Relaxed structures from a DFT study of Au on Mo's site at the 1/2⟨111⟩ screw dislocation in Mo (Im-3m)

They can include metastable forms and reference structures, such as a clean host or a free molecule. Learned potentials proposed many of the starting structures, and made any amorphous part.

The defect in the perfect supercell (AuMo215), relaxed in PBEsol with the first 36 atoms held:
216
Lattice="20.444 0 -0.9035 11.4997 19.9182 0 0 0 8.1315" pbc="T T T"
Mo 7.667 8.853 0
Mo 11.5 11.066 0
Mo 23 13.279 0
Mo 19.166 15.492 0
Mo 10.222 8.853 0.904
Mo 6.389 11.066 0.904
Mo 17.889 13.279 0.904
Mo 21.722 15.492 0.904
Mo 8.944 6.639 1.807
Mo 8.944 11.066 1.807
Mo 20.444 13.279 1.807
Mo 20.444 17.705 1.807
Mo 7.667 8.853 2.711
Mo 11.5 11.066 2.711
Mo 23 13.279 2.711
Mo 19.166 15.492 2.711
Mo 10.222 8.853 3.614
Mo 6.389 11.066 3.614
Mo 17.889 13.279 3.614
Mo 21.722 15.492 3.614
Mo 8.944 6.639 4.518
Mo 8.944 11.066 4.518
Mo 20.444 13.279 4.518
Mo 20.444 17.705 4.518
Mo 7.667 8.853 5.421
Mo 11.5 11.066 5.421
Mo 23 13.279 5.421
Mo 19.166 15.492 5.421
Mo 10.222 8.853 6.325
Mo 6.389 11.066 6.325
Mo 17.889 13.279 6.325
Mo 21.722 15.492 6.325
Mo 8.944 6.639 7.228
Mo 8.944 11.066 7.228
Mo 20.444 13.279 7.228
Mo 20.444 17.705 7.228
Mo 7.666 0 0.001
Mo 3.838 2.214 -0.004
Mo 11.5 2.213 -0.001
Au 19.165 2.211 -0.001
Mo 7.666 4.426 0.001
Mo 15.327 4.431 0.001
Mo 3.833 6.64 0.001
Mo 11.498 6.64 0.001
Mo 19.168 6.645 0
Mo 15.333 8.854 0.001
Mo 23.002 8.856 -0.002
Mo 19.167 11.066 0
Mo 7.667 13.279 0
Mo 15.334 13.276 0
Mo 11.499 15.493 0.001
Mo 26.831 15.489 0.002
Mo 15.332 17.706 0
Mo 22.999 17.705 0
Mo 26.826 19.915 0.001
Mo 10.222 0 0.903
Mo 6.389 2.213 0.905
Mo 14.051 2.213 0.908
Mo 2.562 4.43 0.903
Mo 10.223 4.426 0.903
Mo 17.855 4.486 0.927
Mo 6.39 6.639 0.904
Mo 14.056 6.639 0.903
Mo 21.723 6.644 0.906
Mo 17.89 8.852 0.903
Mo 14.055 11.068 0.904
Mo 21.722 11.066 0.904
Mo 10.222 13.279 0.904
Mo 25.555 13.278 0.903
Mo 14.056 15.491 0.903
Mo 10.22 17.7 0.904
Mo 17.89 17.705 0.903
Mo 25.556 17.705 0.903
Mo 14.062 19.914 0.903
Mo 29.354 19.861 0.926
Mo 5.109 0 1.807
Mo 12.777 0 1.808
Mo 20.425 0.033 1.785
Mo 1.344 2.214 1.829
Mo 8.948 2.213 1.807
Mo 16.644 2.213 1.788
Mo 5.109 4.427 1.806
Mo 12.777 4.426 1.809
Mo 20.428 4.397 1.786
Mo 16.602 6.654 1.813
Mo 5.112 8.853 1.807
Mo 12.776 8.856 1.808
Mo 20.446 8.853 1.806
Mo 16.61 11.066 1.808
Mo 24.278 11.067 1.808
Mo 12.777 13.278 1.808
Mo 8.944 15.493 1.807
Mo 16.611 15.492 1.806
Mo 24.276 15.491 1.808
Mo 12.779 17.701 1.81
Mo 28.1 17.69 1.814
Mo 7.669 0 2.711
Mo 15.328 0 2.713
Mo 3.849 2.214 2.716
Mo 11.498 2.213 2.71
Mo 7.669 4.425 2.711
Mo 15.33 4.426 2.714
Mo 3.833 6.641 2.71
Mo 11.501 6.64 2.711
Mo 19.169 6.644 2.713
Mo 15.331 8.854 2.715
Mo 23 8.854 2.71
Mo 19.167 11.065 2.71
Mo 7.666 13.278 2.712
Mo 15.333 13.28 2.711
Mo 11.5 15.493 2.711
Mo 26.832 15.49 2.714
Mo 15.333 17.704 2.71
Mo 23 17.705 2.711
Mo 19.16 2.212 2.767
Mo 10.221 -0.001 3.614
Mo 6.392 2.213 3.616
Mo 14.068 2.213 3.608
Mo 2.558 4.432 3.616
Mo 10.221 4.428 3.614
Mo 17.886 4.432 3.618
Mo 6.389 6.639 3.614
Mo 14.055 6.642 3.614
Mo 21.716 6.628 3.606
Mo 17.888 8.854 3.614
Mo 14.057 11.065 3.616
Mo 21.722 11.068 3.613
Mo 10.22 13.28 3.614
Mo 25.556 13.28 3.614
Mo 14.055 15.491 3.613
Mo 10.223 17.701 3.616
Mo 17.889 17.706 3.614
Mo 25.554 17.703 3.615
Mo 14.057 19.914 3.615
Mo 29.385 19.913 3.621
Mo 5.112 0.001 4.516
Mo 12.776 0.001 4.519
Mo 1.286 2.214 4.521
Mo 8.944 2.213 4.518
Mo 16.603 2.213 4.514
Mo 5.113 4.426 4.517
Mo 12.777 4.425 4.519
Mo 20.448 4.432 4.511
Mo 16.619 6.626 4.526
Mo 5.113 8.853 4.516
Mo 12.775 8.853 4.52
Mo 20.446 8.855 4.518
Mo 16.612 11.068 4.519
Mo 24.277 11.064 4.518
Mo 12.777 13.277 4.516
Mo 8.943 15.49 4.518
Mo 16.613 15.492 4.516
Mo 24.276 15.492 4.52
Mo 12.769 17.719 4.51
Mo 28.116 17.717 4.526
Mo 7.668 -0.001 5.422
Mo 3.82 2.214 5.427
Mo 11.497 2.213 5.419
Mo 19.173 2.216 5.364
Mo 7.667 4.427 5.422
Mo 15.331 4.431 5.42
Mo 3.835 6.642 5.421
Mo 11.5 6.639 5.421
Mo 19.165 6.643 5.419
Mo 15.334 8.854 5.422
Mo 23.001 8.855 5.418
Mo 19.168 11.065 5.421
Mo 7.667 13.277 5.423
Mo 15.332 13.28 5.42
Mo 11.501 15.49 5.421
Mo 26.832 15.491 5.422
Mo 15.333 17.703 5.421
Mo 22.999 17.706 5.421
Mo 11.502 19.913 5.417
Mo 26.831 19.913 5.42
Mo 2.559 0.001 6.321
Mo 10.22 0.001 6.324
Mo 17.905 0.03 6.346
Mo 6.39 2.213 6.325
Mo 14.04 2.213 6.319
Mo 21.689 2.214 6.344
Mo 2.56 4.426 6.322
Mo 10.22 4.426 6.324
Mo 17.908 4.393 6.346
Mo 6.388 6.64 6.325
Mo 14.055 6.641 6.325
Mo 21.732 6.655 6.318
Mo 17.889 8.851 6.324
Mo 14.055 11.065 6.325
Mo 21.723 11.067 6.324
Mo 10.222 13.28 6.325
Mo 25.555 13.278 6.324
Mo 14.057 15.491 6.321
Mo 10.22 17.701 6.323
Mo 17.887 17.705 6.324
Mo 25.555 17.704 6.326
Mo 5.112 0 7.227
Mo 12.779 0 7.229
Mo 8.941 2.213 7.228
Mo 16.544 2.214 7.206
Mo 5.111 4.426 7.227
Mo 12.779 4.427 7.229
Mo 20.478 4.483 7.207
Mo 16.61 6.644 7.226
Mo 5.113 8.854 7.228
Mo 12.778 8.853 7.229
Mo 20.445 8.852 7.228
Mo 16.611 11.067 7.228
Mo 24.278 11.066 7.229
Mo 12.778 13.279 7.228
Mo 8.943 15.492 7.229
Mo 16.613 15.489 7.228
Mo 24.277 15.492 7.228
Mo 12.786 17.69 7.222
Mo 28.11 17.701 7.226
Mo 11.535 19.858 8.108
